Relaxed point defects in Cu2ZnSiTe4 (I-42m)

Each is one defect in a periodic cell, named by the atoms that it adds and removes. Nearby atoms may have rearranged, and its site needn't be the most stable one. Unless it was free, the lattice is the bulk crystal's, which may come from another functional.

One Te vacancy (Cu12Si6Te23Zn6, charge -2), loosely relaxed in r2SCAN+rVV10:
47
Lattice="2.9735 -8.9205 -5.9213 2.9735 8.9205 -5.9213 8.9205 -2.9735 5.9213" pbc="T T T"
Cu 5.952 -2.901 -8.816
Zn 7.285 1.314 -7.721
Te 7.445 -4.456 -7.454
Te 10.377 -1.331 -7.444
Te 4.635 4.428 -7.448
Te 4.535 -1.39 -7.347
Zn 2.971 -8.881 -5.91
Si 5.989 -5.867 -5.911
Zn 2.976 -2.916 -5.883
Zn 8.909 -2.905 -5.852
Si 6.098 0.129 -5.887
Zn 3.051 2.962 -5.867
Si 11.868 0.062 -5.843
Si 5.99 5.926 -5.817
Te 10.396 1.516 -4.482
Te 7.469 4.453 -4.479
Te 7.501 -7.271 -4.407
Te 4.605 -4.388 -4.366
Te 13.372 -1.414 -4.353
Te 4.508 7.455 -4.36
Te 10.494 -4.44 -4.349
Te 7.403 -1.449 -4.273
Te 4.525 1.443 -4.294
Cu 5.997 -8.778 -3.083
Cu 3.123 -5.929 -3.078
Cu 9.015 0.019 -2.971
Cu 6.01 3.034 -2.958
Cu 8.833 5.983 -2.952
Cu 8.949 -5.819 -2.854
Cu 11.942 -2.939 -2.881
Cu 2.993 0.003 -2.882
Cu 11.925 2.863 -2.939
Cu 6.064 -2.991 -2.775
Te 10.388 4.433 -1.567
Te 10.382 -7.453 -1.486
Te 4.429 -1.53 -1.457
Te 10.4 -1.495 -1.469
Te 1.557 1.583 -1.499
Te 7.548 1.564 -1.544
Te 7.446 -4.499 -1.305
Si 8.924 -2.985 0.008
Zn 6.01 0.035 -0.001
Si 8.947 3.026 0.023
Te 10.366 -4.396 1.613
Te 7.503 -1.505 1.574
Te 10.412 1.587 1.55
Cu 8.948 0.055 2.98

One Cu vacancy (Cu11Si6Te24Zn6, charge -1), relaxed in r2SCAN+rVV10:
47
Lattice="2.9735 -8.9205 -5.9213 2.9735 8.9205 -5.9213 8.9205 -2.9735 5.9213" pbc="T T T"
Cu 5.948 -2.962 -8.88
Cu 8.887 0.063 -8.831
Te 7.403 -4.513 -7.471
Te 10.433 -1.429 -7.473
Te 7.252 1.48 -7.515
Te 4.629 4.456 -7.531
Te 4.493 -1.463 -7.429
Zn 8.857 2.914 -5.973
Zn 3.036 3.019 -5.981
Si 5.937 -5.91 -5.909
Zn 3.015 -3.029 -5.861
Zn 8.917 -2.97 -5.927
Zn 14.817 -2.893 -5.867
Si 5.98 -0.007 -5.933
Si 11.894 -0.028 -5.902
Si 5.89 5.954 -5.932
Te 7.389 -7.375 -4.391
Te 10.478 -4.492 -4.387
Te 7.366 -1.473 -4.37
Te 4.511 1.429 -4.404
Te 10.435 1.451 -4.403
Te 7.382 4.523 -4.41
Te 4.498 7.43 -4.379
Te 4.448 -4.641 -4.331
Te 13.381 -1.3 -4.311
Cu 8.934 -5.944 -2.967
Cu 5.895 -3.038 -2.998
Cu 11.957 -2.951 -2.996
Cu 2.982 -0.006 -2.968
Cu 8.925 -0.02 -2.971
Cu 5.961 2.963 -2.981
Cu 8.914 5.945 -2.954
Cu 11.919 2.925 -2.914
Te 10.361 -7.487 -1.525
Te 7.465 -4.428 -1.541
Te 4.411 -1.552 -1.535
Te 10.386 -1.547 -1.54
Te 1.548 1.53 -1.534
Te 7.488 1.526 -1.54
Te 10.387 4.425 -1.528
Si 8.926 -2.985 -0.005
Zn 5.925 0 -0.004
Si 8.934 2.981 -0.004
Te 10.357 -4.43 1.543
Te 7.484 -1.531 1.529
Te 10.384 1.528 1.516
Cu 8.936 0.001 2.962

One Si vacancy (Cu12Si5Te24Zn6, charge -4), loosely relaxed in r2SCAN+rVV10:
47
Lattice="2.9735 -8.9205 -5.9213 2.9735 8.9205 -5.9213 8.9205 -2.9735 5.9213" pbc="T T T"
Zn 5.931 0.012 -11.768
Cu 5.849 -2.943 -8.825
Te 7.379 -4.488 -7.447
Te 10.424 -1.459 -7.442
Te 4.59 -1.341 -7.366
Te 7.326 1.376 -7.375
Te 4.515 4.505 -7.443
Zn 3.075 -2.885 -6.078
Zn 8.853 2.878 -6.042
Si 5.933 -5.91 -5.925
Si 11.881 -0.02 -5.912
Zn 8.804 -2.912 -5.777
Zn 3.049 2.901 -5.777
Te 7.322 -1.363 -4.47
Te 4.565 1.383 -4.473
Te 7.397 -7.397 -4.428
Te 4.503 -4.467 -4.406
Te 10.447 -4.492 -4.413
Te 10.448 1.424 -4.379
Te 7.377 4.497 -4.395
Te 13.32 -1.419 -4.319
Te 4.505 7.385 -4.33
Cu 8.923 -5.949 -2.976
Cu 6.06 -2.959 -3.004
Cu 8.913 -0.116 -2.995
Cu 2.998 0.088 -3.006
Cu 5.848 2.951 -3.002
Cu 8.908 5.949 -2.957
Cu 5.923 -8.847 -2.914
Cu 3.071 -5.952 -2.919
Cu 11.92 -3.056 -2.91
Te 4.418 -1.545 -1.603
Te 7.492 1.533 -1.629
Te 10.356 -7.483 -1.519
Te 7.485 -4.438 -1.502
Te 10.408 -1.525 -1.504
Te 1.506 1.513 -1.506
Te 10.36 4.405 -1.51
Zn 5.944 0.02 -0.088
Si 8.958 -2.976 -0.021
Si 2.979 -2.941 0.002
Si 8.873 2.948 0.002
Te 10.383 -4.413 1.527
Te 7.469 -1.524 1.501
Te 10.353 1.541 1.511
Cu 8.935 -5.948 2.959
Cu 8.92 -0.001 2.957

One Si vacancy (Cu12Si5Te24Zn6, charge -2), relaxed in r2SCAN+rVV10:
47
Lattice="2.9735 -8.9205 -5.9213 2.9735 8.9205 -5.9213 8.9205 -2.9735 5.9213" pbc="T T T"
Zn 5.946 0.013 -11.787
Cu 5.82 -2.926 -8.842
Te 7.353 -4.474 -7.477
Te 10.412 -1.438 -7.461
Te 4.541 4.479 -7.454
Te 4.573 -1.356 -7.321
Te 7.292 1.341 -7.271
Zn 3.043 -2.912 -6.046
Zn 8.856 2.909 -6.04
Si 5.932 -5.93 -5.939
Si 11.887 -0.019 -5.914
Si 5.939 5.965 -5.892
Zn 8.801 -2.898 -5.847
Zn 3.062 2.896 -5.845
Te 7.391 -7.395 -4.426
Te 4.504 -4.492 -4.404
Te 10.434 -4.482 -4.421
Te 7.321 -1.364 -4.425
Te 4.571 1.392 -4.426
Te 10.461 1.445 -4.392
Te 7.385 4.502 -4.384
Te 13.334 -1.431 -4.324
Te 4.497 7.404 -4.322
Cu 8.927 -5.946 -2.985
Cu 6.03 -2.958 -3.001
Cu 8.927 -0.082 -3.006
Cu 3.008 0.065 -2.996
Cu 5.874 2.961 -2.981
Cu 5.894 -8.797 -2.898
Cu 3.111 -5.992 -2.905
Cu 11.931 -3.072 -2.921
Te 4.399 -1.562 -1.57
Te 7.506 1.541 -1.599
Te 10.352 -7.488 -1.531
Te 7.482 -4.435 -1.531
Te 10.41 -1.542 -1.536
Te 1.506 1.512 -1.538
Te 10.378 4.42 -1.53
Zn 5.94 0.012 -0.079
Si 8.94 -2.98 -0.02
Si 8.904 2.973 -0.012
Te 10.374 -4.418 1.525
Te 7.468 -1.519 1.499
Te 10.368 1.529 1.498
Cu 8.921 0.011 2.946
Cu 8.952 -5.96 2.969
Cu 5.935 -2.961 2.963

One Si vacancy (Cu12Si5Te24Zn6, charge -3, atomic moments summing to 0.8 μB), relaxed in r2SCAN+rVV10:
47
Lattice="2.9735 -8.9205 -5.9213 2.9735 8.9205 -5.9213 8.9205 -2.9735 5.9213" pbc="T T T"
Zn 5.937 0.012 -11.775
Cu 5.841 -2.933 -8.836
Te 7.367 -4.484 -7.465
Te 10.423 -1.443 -7.455
Te 4.525 4.493 -7.447
Te 4.585 -1.351 -7.341
Te 7.302 1.366 -7.321
Zn 3.058 -2.897 -6.059
Zn 8.858 2.893 -6.043
Si 5.933 -5.924 -5.932
Si 11.887 -0.02 -5.913
Zn 8.808 -2.905 -5.825
Zn 3.051 2.89 -5.822
Te 7.395 -7.398 -4.427
Te 4.503 -4.482 -4.409
Te 10.438 -4.488 -4.415
Te 7.324 -1.368 -4.441
Te 4.566 1.387 -4.441
Te 10.455 1.431 -4.389
Te 7.383 4.501 -4.396
Te 13.329 -1.423 -4.319
Te 4.508 7.403 -4.325
Cu 8.923 -5.947 -2.979
Cu 6.038 -2.961 -3.002
Cu 8.921 -0.097 -2.999
Cu 2.997 0.072 -3
Cu 5.868 2.956 -2.992
Cu 8.907 5.953 -2.959
Cu 5.911 -8.811 -2.896
Cu 3.089 -5.967 -2.912
Cu 11.928 -3.068 -2.917
Te 4.405 -1.554 -1.583
Te 7.501 1.539 -1.607
Te 10.354 -7.485 -1.526
Te 7.484 -4.432 -1.518
Te 10.404 -1.541 -1.526
Te 1.505 1.511 -1.522
Te 10.369 4.415 -1.521
Zn 5.942 0.014 -0.082
Si 8.944 -2.977 -0.018
Si 2.967 -2.948 0.017
Si 8.893 2.965 -0.003
Te 10.371 -4.417 1.525
Te 7.468 -1.521 1.502
Te 10.365 1.535 1.504
Cu 8.939 -5.957 2.964
Cu 8.92 0.006 2.951

One Si vacancy (Cu12Si5Te24Zn6, charge -1, atomic moments summing to 0.7 μB), relaxed in r2SCAN+rVV10:
47
Lattice="2.9735 -8.9205 -5.9213 2.9735 8.9205 -5.9213 8.9205 -2.9735 5.9213" pbc="T T T"
Zn 5.951 0.012 -11.795
Cu 5.836 -2.934 -8.834
Cu 8.877 0.102 -8.8
Cu 6.049 2.94 -8.802
Te 7.36 -4.486 -7.469
Te 4.521 4.499 -7.452
Te 10.417 -1.447 -7.444
Te 4.582 -1.371 -7.305
Te 7.306 1.364 -7.269
Si 5.937 -5.95 -5.933
Si 11.888 -0.022 -5.902
Si 5.939 5.973 -5.9
Zn 8.828 -2.923 -5.836
Zn 3.043 2.911 -5.849
Te 4.578 1.398 -4.463
Te 7.385 -7.402 -4.399
Te 4.5 -4.515 -4.393
Te 10.445 -4.501 -4.4
Te 7.33 -1.359 -4.449
Te 10.461 1.457 -4.395
Te 7.385 4.517 -4.387
Te 13.34 -1.444 -4.321
Te 4.495 7.407 -4.319
Cu 8.927 -5.949 -2.976
Cu 6.013 -2.95 -3.026
Cu 8.927 -0.07 -3.018
Cu 3.008 0.068 -3.016
Cu 5.876 2.96 -3.003
Cu 11.935 -3.078 -2.907
Te 7.476 -4.417 -1.557
Te 4.403 -1.548 -1.581
Te 1.513 1.512 -1.552
Te 7.491 1.536 -1.593
Te 10.347 -7.501 -1.532
Te 10.405 -1.543 -1.545
Te 10.374 4.423 -1.53
Zn 5.894 -5.983 -0.103
Zn 11.948 -5.907 -0.128
Zn 5.935 0.007 -0.063
Si 8.931 -2.97 -0.024
Si 8.909 2.968 -0.017
Te 10.379 -4.414 1.504
Te 7.468 -1.519 1.505
Te 10.367 1.532 1.51
Cu 8.921 0.009 2.946
Cu 8.949 -5.944 2.96
Cu 5.938 -2.959 2.964

One interstitial Te atom (Cu12Si6Te25Zn6, charge -2), loosely relaxed in r2SCAN+rVV10:
49
Lattice="2.9735 -8.9205 -5.9213 2.9735 8.9205 -5.9213 8.9205 -2.9735 5.9213" pbc="T T T"
Cu 8.861 -0.049 -8.854
Cu 5.963 2.837 -8.891
Cu 5.986 -3.023 -8.728
Te 10.526 -1.454 -7.541
Te 4.59 4.503 -7.528
Te 7.412 -4.58 -7.368
Te 4.548 -1.396 -7.399
Te 7.363 1.371 -7.358
Zn 9.665 -3.676 -6.442
Zn 3.026 -2.989 -5.96
Zn 3.07 3.01 -6.035
Si 5.925 5.964 -5.896
Si 5.97 -5.977 -5.84
Si 5.915 -0.031 -5.739
Zn 8.792 2.896 -5.746
Te 7.367 -1.566 -4.433
Te 13.274 -1.527 -4.375
Te 10.467 1.335 -4.39
Te 4.397 1.465 -4.415
Te 7.386 -7.441 -4.318
Te 4.482 -4.547 -4.347
Te 7.303 4.532 -4.295
Te 4.44 7.321 -4.329
Te 11.846 -5.603 -4.2
Te 9.489 -3.815 -3.935
Cu 11.79 -3.059 -3.008
Cu 8.934 -0.167 -3.04
Cu 5.866 2.88 -2.963
Cu 5.898 -2.978 -2.9
Cu 2.94 0.014 -2.906
Cu 8.665 -5.938 -2.748
Te 10.504 4.379 -1.771
Te 7.5 1.413 -1.706
Te 10.368 -7.469 -1.567
Te 4.408 -1.503 -1.492
Te 10.413 -1.493 -1.465
Te 7.27 -4.412 -1.262
Te 1.511 1.416 -1.343
Si 8.338 3.591 -0.688
Si 8.951 -8.959 -0.032
Si 8.932 -2.93 0.027
Zn 5.977 0.086 -0.029
Zn 11.789 5.808 0.045
Te 10.419 -4.404 1.491
Te 7.54 -1.416 1.5
Te 10.728 1.157 1.733
Cu 9.033 -6.048 2.793
Cu 6.063 -2.929 2.818
Cu 9.002 -0.11 3.102

One interstitial Te atom (Cu12Si6Te25Zn6, charge -1, atomic moments summing to 0.7 μB), relaxed in r2SCAN+rVV10:
49
Lattice="2.9735 -8.9205 -5.9213 2.9735 8.9205 -5.9213 8.9205 -2.9735 5.9213" pbc="T T T"
Cu 8.879 -0.021 -8.869
Cu 5.952 2.841 -8.891
Cu 5.99 -3.026 -8.788
Te 10.528 -1.438 -7.559
Te 4.589 4.503 -7.524
Te 7.408 -4.563 -7.386
Te 4.54 -1.447 -7.4
Te 7.37 1.38 -7.376
Zn 9.635 -3.616 -6.443
Zn 3.083 2.971 -6.054
Zn 3.019 -3.01 -5.913
Si 11.895 -0.069 -5.915
Si 5.934 5.968 -5.905
Si 5.978 -5.966 -5.848
Si 5.91 -0.008 -5.786
Zn 8.778 2.886 -5.731
Te 13.272 -1.553 -4.362
Te 7.33 -1.527 -4.44
Te 10.468 1.352 -4.374
Te 4.414 1.463 -4.417
Te 7.417 -7.41 -4.323
Te 4.496 -4.558 -4.332
Te 7.317 4.546 -4.3
Te 4.463 7.343 -4.341
Te 11.694 -5.684 -4.169
Te 9.47 -3.805 -3.91
Cu 8.916 -0.141 -3.052
Cu 11.788 -3.153 -2.992
Cu 5.882 2.899 -2.971
Cu 5.91 -2.981 -2.898
Cu 2.96 0.014 -2.909
Cu 8.717 -5.975 -2.689
Te 7.508 1.441 -1.685
Te 10.508 4.391 -1.737
Te 10.374 -7.523 -1.493
Te 4.423 -1.501 -1.492
Te 10.392 -1.524 -1.515
Te 1.535 1.433 -1.367
Te 7.264 -4.437 -1.27
Si 8.317 3.645 -0.7
Si 8.926 -2.969 0.021
Zn 5.986 0.084 -0.025
Zn 11.828 5.844 0.034
Te 10.423 -4.404 1.507
Te 7.567 -1.425 1.489
Te 10.697 1.192 1.671
Cu 9.033 -6.037 2.814
Cu 6.081 -2.926 2.828
Cu 9.014 -0.091 3.091

Te in place of one Cu atom (Cu11Si6Te25Zn6, charge +3), loosely relaxed in r2SCAN+rVV10:
48
Lattice="2.9735 -8.9205 -5.9213 2.9735 8.9205 -5.9213 8.9205 -2.9735 5.9213" pbc="T T T"
Cu 5.95 -2.993 -8.891
Te 5.963 2.973 -8.844
Te 7.416 -4.515 -7.515
Te 10.463 -1.482 -7.488
Te 4.518 -1.449 -7.501
Te 4.235 4.697 -7.262
Te 7.679 1.173 -7.2
Si 6.016 -5.975 -5.988
Zn 8.902 -2.993 -5.953
Si 5.892 -0.078 -5.847
Te 4.73 -4.222 -4.599
Te 13.122 -1.664 -4.565
Te 7.403 -7.373 -4.387
Te 10.414 -4.527 -4.417
Te 7.424 -1.463 -4.36
Te 4.518 1.446 -4.367
Te 7.381 4.506 -4.372
Te 4.477 7.395 -4.378
Te 10.463 1.415 -4.322
Cu 6.01 -8.979 -3.054
Cu 8.931 -5.958 -2.958
Cu 2.98 0.008 -2.964
Cu 5.98 2.955 -2.962
Cu 11.811 -3.046 -2.913
Cu 6.021 -2.933 -2.853
Cu 8.906 -0.009 -2.925
Te 10.361 -7.507 -1.56
Te 1.54 1.549 -1.566
Te 10.325 4.43 -1.557
Te 7.512 -4.446 -1.521
Te 10.332 -1.554 -1.533
Te 4.415 -1.507 -1.537
Te 7.48 1.529 -1.538
Si 8.84 -8.863 -0.064
Zn 11.762 -5.852 -0.097
Zn 0.085 -0.061 -0.108
Si 8.889 -2.96 0.016
Zn 5.958 0.018 0.002
Si 8.912 2.963 -0.008
Zn 6.056 -5.856 0.117
Si 3.031 -2.908 0.052
Zn 11.761 -0.122 0.117
Te 10.359 -4.374 1.538
Te 7.474 -1.503 1.525
Te 10.336 1.549 1.561
Cu 8.878 -5.873 2.906
Cu 5.964 -2.966 2.907
Cu 8.922 -0.007 2.952

Te in place of one Cu atom (Cu11Si6Te25Zn6, charge +1), loosely relaxed in r2SCAN+rVV10:
48
Lattice="2.9735 -8.9205 -5.9213 2.9735 8.9205 -5.9213 8.9205 -2.9735 5.9213" pbc="T T T"
Cu 5.924 -3.001 -8.891
Te 7.399 -4.543 -7.524
Te 10.451 -1.551 -7.533
Te 4.446 -1.454 -7.537
Te 4.311 4.634 -7.298
Te 7.765 0.981 -7.047
Si 5.937 -5.987 -6.03
Zn 8.9 -3.015 -5.956
Si 11.794 -0.039 -5.972
Zn 14.736 -2.887 -5.911
Si 5.861 -0.174 -5.842
Si 5.888 6.049 -5.847
Te 4.697 -4.206 -4.7
Te 7.346 -7.357 -4.408
Te 10.47 -4.495 -4.417
Te 13.307 -1.277 -4.434
Te 4.502 1.408 -4.393
Te 7.323 4.534 -4.382
Te 4.383 7.461 -4.384
Te 7.437 -1.49 -4.321
Te 10.492 1.446 -4.335
Cu 6.009 -9.02 -3.081
Cu 11.944 -2.918 -3.075
Cu 8.91 -5.923 -3.025
Cu 2.954 -0.014 -2.975
Cu 5.965 2.932 -2.984
Cu 6.004 -2.937 -2.861
Cu 8.945 0.016 -2.947
Te 3.682 -5.636 -2.345
Te 10.256 -7.539 -1.619
Te 10.353 -1.584 -1.591
Te 1.478 1.494 -1.575
Te 7.488 -4.459 -1.527
Te 4.375 -1.535 -1.532
Te 7.464 1.505 -1.544
Te 10.357 4.4 -1.539
Zn 11.698 -5.918 -0.174
Si 8.896 -2.969 -0.029
Zn 5.906 0.009 -0.003
Si 8.903 2.952 -0.019
Zn 5.995 -5.855 0.121
Zn 11.767 -0.128 0.056
Te 10.356 -4.4 1.495
Te 7.456 -1.536 1.492
Te 10.323 1.508 1.54
Cu 8.918 -5.893 2.926
Cu 5.987 -3.028 2.908
Cu 8.886 -0.027 2.945

Cu in place of one Te atom (Cu13Si6Te23Zn6, charge -1), loosely relaxed in r2SCAN+rVV10:
48
Lattice="2.9735 -8.9205 -5.9213 2.9735 8.9205 -5.9213 8.9205 -2.9735 5.9213" pbc="T T T"
Zn 5.964 0.022 -11.738
Cu 5.919 -2.939 -8.881
Te 7.405 -4.509 -7.526
Te 4.334 -1.6 -7.419
Te 10.397 -1.402 -7.424
Cu 7.201 1.206 -7.366
Te 4.597 4.481 -7.424
Si 5.857 -0.027 -6.102
Si 5.97 -5.92 -5.952
Zn 8.826 -2.953 -5.904
Zn 3.006 2.957 -5.914
Si 11.894 -0.033 -5.831
Si 5.975 5.985 -5.815
Te 10.378 1.491 -4.518
Te 7.467 4.409 -4.525
Te 7.445 -7.319 -4.417
Te 4.571 -4.503 -4.364
Te 10.463 -4.465 -4.433
Te 7.308 -1.399 -4.42
Te 4.476 1.379 -4.405
Te 13.415 -1.408 -4.228
Te 4.561 7.504 -4.221
Cu 9.003 -5.926 -2.957
Cu 8.931 0.016 -3.036
Cu 11.867 2.879 -2.953
Cu 5.962 2.97 -3.047
Cu 8.851 5.909 -2.964
Cu 11.897 -2.986 -2.932
Cu 5.974 -2.934 -2.919
Cu 2.953 -0.011 -2.924
Cu 6.016 -8.655 -2.817
Cu 3.214 -5.944 -2.793
Te 7.575 -4.357 -1.571
Te 10.37 -1.489 -1.554
Te 7.496 1.546 -1.58
Te 10.34 -7.544 -1.503
Te 4.413 -1.518 -1.498
Te 1.516 1.529 -1.506
Te 10.403 4.431 -1.516
Zn 5.806 -6.156 -0.724
Si 8.949 -2.943 0.007
Zn 5.984 0.031 -0.014
Si 8.922 2.987 -0.02
Zn 11.811 -6.043 0.069
Te 7.465 -1.533 1.546
Te 10.375 1.543 1.506
Te 10.332 -4.431 1.572
Cu 8.936 0.003 2.95

Cu in place of one Te atom (Cu13Si6Te23Zn6, charge -3), relaxed in r2SCAN+rVV10:
48
Lattice="2.9735 -8.9205 -5.9213 2.9735 8.9205 -5.9213 8.9205 -2.9735 5.9213" pbc="T T T"
Zn 5.939 0.044 -11.756
Te 7.377 -1.17 -9.964
Cu 5.859 -2.89 -8.816
Cu 6.715 0.74 -8.018
Te 7.425 -4.483 -7.569
Te 10.377 -1.397 -7.541
Te 4.618 4.459 -7.493
Te 4.265 -1.645 -7.276
Zn 8.329 2.297 -6.944
Si 5.902 -0.029 -6.071
Si 5.984 -5.899 -5.982
Zn 8.879 -2.91 -5.98
Zn 3.048 2.956 -5.966
Si 11.81 -0.08 -5.717
Si 5.922 5.915 -5.66
Te 10.181 1.595 -4.643
Te 7.558 4.217 -4.634
Te 7.487 -7.282 -4.454
Te 4.603 -4.444 -4.406
Te 10.495 -4.404 -4.417
Te 7.357 -1.428 -4.409
Te 4.478 1.373 -4.394
Te 13.668 -1.472 -4.051
Cu 5.997 2.959 -3.055
Cu 9.005 -5.855 -2.953
Cu 8.949 0.054 -3.043
Cu 11.771 2.824 -2.991
Cu 8.818 5.837 -3.049
Cu 11.985 -2.984 -2.879
Cu 6.03 -2.944 -2.89
Cu 2.972 -0.052 -2.929
Cu 6.03 -8.456 -2.764
Cu 3.458 -5.894 -2.715
Te 10.376 -1.487 -1.574
Te 10.258 -7.579 -1.494
Te 7.49 -4.453 -1.48
Te 4.379 -1.593 -1.465
Te 1.531 1.532 -1.538
Te 7.485 1.529 -1.533
Te 10.384 4.429 -1.513
Si 8.919 -2.969 -0.047
Zn 5.941 -0.035 -0.041
Si 8.915 3.002 0.002
Zn 11.672 -6.092 0.096
Te 7.467 -1.548 1.532
Te 10.395 1.555 1.502
Te 10.264 -4.424 1.601
Cu 8.92 0.026 2.951

Cu in place of one Te atom (Cu13Si6Te23Zn6, charge -2, atomic moments summing to 0.6 μB), loosely relaxed in r2SCAN+rVV10:
48
Lattice="2.9735 -8.9205 -5.9213 2.9735 8.9205 -5.9213 8.9205 -2.9735 5.9213" pbc="T T T"
Zn 5.937 0.043 -11.724
Te 7.43 -1.232 -9.984
Cu 5.867 -2.906 -8.833
Cu 6.823 0.764 -7.945
Te 7.399 -4.5 -7.55
Te 10.399 -1.417 -7.47
Te 4.614 4.461 -7.459
Te 4.255 -1.645 -7.324
Si 5.864 -0.053 -6.091
Si 5.969 -5.917 -5.968
Zn 3.022 2.946 -5.952
Zn 8.845 -2.947 -5.943
Si 11.855 -0.058 -5.776
Si 5.926 5.977 -5.732
Te 10.285 1.526 -4.589
Te 7.485 4.341 -4.587
Te 7.498 -7.297 -4.462
Te 4.579 -4.462 -4.4
Te 10.471 -4.435 -4.408
Te 7.332 -1.419 -4.414
Te 4.48 1.377 -4.408
Te 13.526 -1.406 -4.13
Cu 5.974 2.976 -3.056
Cu 8.943 0.03 -3.037
Cu 11.811 2.827 -2.96
Cu 8.831 5.861 -3.006
Cu 8.988 -5.882 -2.926
Cu 11.943 -2.98 -2.903
Cu 6.007 -2.949 -2.9
Cu 2.966 -0.034 -2.939
Cu 6.086 -8.53 -2.779
Cu 3.379 -5.916 -2.731
Te 10.35 -1.508 -1.558
Te 7.494 1.548 -1.567
Te 10.296 -7.578 -1.502
Te 7.468 -4.456 -1.49
Te 4.393 -1.552 -1.483
Te 1.52 1.519 -1.521
Te 10.396 4.427 -1.502
Zn 5.459 -6.531 -1.128
Si 8.902 -2.981 -0.021
Zn 5.99 -0.014 -0.049
Si 8.911 2.998 -0.002
Zn 11.689 -6.074 0.102
Te 7.462 -1.546 1.545
Te 10.387 1.549 1.5
Te 10.27 -4.428 1.606
Cu 8.936 0.008 2.944

Cu in place of one Si atom (Cu13Si5Te24Zn6, charge -3), relaxed in r2SCAN+rVV10:
48
Lattice="2.9735 -8.9205 -5.9213 2.9735 8.9205 -5.9213 8.9205 -2.9735 5.9213" pbc="T T T"
Zn 5.924 0.006 -11.776
Cu 5.876 -2.979 -8.877
Te 4.523 -1.409 -7.463
Te 7.387 1.435 -7.458
Te 7.372 -4.476 -7.445
Te 10.421 -1.463 -7.448
Te 4.512 4.496 -7.448
Zn 3.04 -2.902 -6.032
Zn 8.878 2.902 -6
Si 5.931 -5.913 -5.925
Cu 5.945 0.014 -5.922
Si 11.871 -0.016 -5.918
Zn 8.822 -2.927 -5.816
Zn 3.042 2.901 -5.837
Te 7.404 -7.394 -4.439
Te 4.507 -4.456 -4.407
Te 10.434 -4.509 -4.426
Te 7.373 -1.418 -4.375
Te 4.518 1.438 -4.374
Te 10.443 1.428 -4.377
Te 7.392 4.491 -4.391
Te 13.317 -1.417 -4.336
Te 4.504 7.381 -4.345
Cu 5.951 -8.881 -2.951
Cu 8.923 -5.957 -2.975
Cu 3.035 -5.929 -2.954
Cu 6.02 -2.987 -2.952
Cu 11.889 -3.028 -2.965
Cu 8.935 -0.071 -2.954
Cu 2.969 0.053 -2.958
Cu 5.893 2.989 -2.959
Cu 8.912 5.948 -2.957
Te 4.407 -1.554 -1.581
Te 7.493 1.538 -1.609
Te 10.353 -7.491 -1.522
Te 7.502 -4.441 -1.492
Te 10.412 -1.541 -1.512
Te 1.495 1.518 -1.496
Te 10.365 4.407 -1.52
Zn 5.947 0.011 -0.085
Si 2.975 -2.965 0.009
Si 8.959 -2.975 -0.005
Si 8.892 2.953 -0.003
Te 10.384 -4.418 1.541
Te 7.468 -1.527 1.505
Te 10.353 1.514 1.494
Cu 8.931 -5.954 2.961
Cu 8.917 -0.006 2.957

Cu in place of one Si atom (Cu13Si5Te24Zn6, charge -2, atomic moments summing to 0.8 μB), relaxed in r2SCAN+rVV10:
48
Lattice="2.9735 -8.9205 -5.9213 2.9735 8.9205 -5.9213 8.9205 -2.9735 5.9213" pbc="T T T"
Zn 5.931 0.007 -11.781
Cu 5.877 -2.975 -8.884
Te 7.368 -4.472 -7.456
Te 10.414 -1.452 -7.454
Te 4.509 -1.421 -7.454
Te 7.388 1.437 -7.44
Te 4.516 4.486 -7.448
Zn 8.892 2.912 -5.989
Si 5.931 -5.921 -5.931
Cu 5.941 0.009 -5.93
Si 11.874 -0.015 -5.921
Si 5.943 5.949 -5.903
Zn 8.819 -2.915 -5.841
Zn 3.048 2.901 -5.848
Te 7.406 -7.39 -4.442
Te 4.51 -4.461 -4.409
Te 10.43 -4.5 -4.425
Te 7.362 -1.411 -4.357
Te 4.527 1.427 -4.353
Te 10.451 1.428 -4.377
Te 7.394 4.491 -4.388
Te 13.324 -1.417 -4.34
Te 4.506 7.389 -4.345
Cu 5.954 -8.864 -2.96
Cu 8.924 -5.953 -2.98
Cu 3.042 -5.929 -2.96
Cu 11.89 -3.023 -2.973
Cu 8.939 -0.065 -2.955
Cu 2.969 0.043 -2.953
Cu 5.904 2.986 -2.95
Cu 8.909 5.952 -2.955
Cu 6.013 -2.985 -2.949
Te 4.398 -1.562 -1.567
Te 7.499 1.536 -1.589
Te 10.345 -7.494 -1.533
Te 7.501 -4.441 -1.504
Te 10.412 -1.546 -1.515
Te 1.494 1.518 -1.508
Te 10.371 4.416 -1.524
Zn 11.939 -5.895 -0.105
Zn 5.945 0.001 -0.078
Si 8.948 -2.977 -0.003
Si 8.905 2.964 -0.006
Te 10.379 -4.422 1.537
Te 7.466 -1.527 1.509
Te 10.356 1.511 1.499
Cu 8.935 -5.957 2.966
Cu 8.915 -0.003 2.955

Zn in place of one Te atom (Cu12Si6Te23Zn7, charge -4), relaxed in r2SCAN+rVV10:
48
Lattice="2.9735 -8.9205 -5.9213 2.9735 8.9205 -5.9213 8.9205 -2.9735 5.9213" pbc="T T T"
Zn 5.93 0.109 -11.609
Te 7.299 -0.861 -9.667
Cu 5.874 -2.793 -8.775
Zn 6.843 1.293 -7.78
Te 10.325 -1.433 -7.655
Te 7.419 -4.46 -7.594
Te 4.569 4.525 -7.357
Te 4.238 -1.539 -7.295
Zn 8.835 2.387 -6.585
Si 6.04 -5.931 -5.952
Zn 8.875 -2.89 -6.03
Si 5.843 0.056 -6.039
Si 11.824 -0.132 -5.91
Zn 3.058 2.966 -5.891
Si 5.933 5.949 -5.534
Te 7.611 4.138 -4.669
Te 10.471 -4.382 -4.474
Te 7.35 -1.448 -4.458
Te 10.411 1.441 -4.484
Te 7.556 -7.35 -4.416
Te 4.607 -4.441 -4.42
Te 4.439 1.359 -4.323
Te 13.356 -1.31 -4.207
Cu 6.005 2.964 -3.064
Cu 8.819 5.798 -3.08
Cu 9.065 -5.864 -2.976
Cu 3.012 -5.707 -3.007
Cu 8.896 -0.004 -3.029
Cu 6.021 -2.946 -2.903
Cu 11.878 -2.935 -2.899
Cu 2.955 -0.089 -2.85
Cu 11.797 2.896 -2.831
Cu 6.091 -8.222 -2.523
Te 10.341 -7.543 -1.507
Te 7.548 -4.437 -1.521
Te 10.345 -1.47 -1.498
Te 1.524 1.511 -1.471
Te 7.481 1.525 -1.538
Te 4.424 -1.622 -1.443
Te 10.376 4.508 -1.431
Si 8.947 -2.997 0.025
Zn 5.977 -0.071 -0.018
Si 8.928 2.989 0.018
Zn 11.724 -6.061 0.125
Te 10.455 1.591 1.548
Te 7.487 -1.561 1.572
Te 10.295 -4.476 1.65
Cu 8.988 0.017 2.945
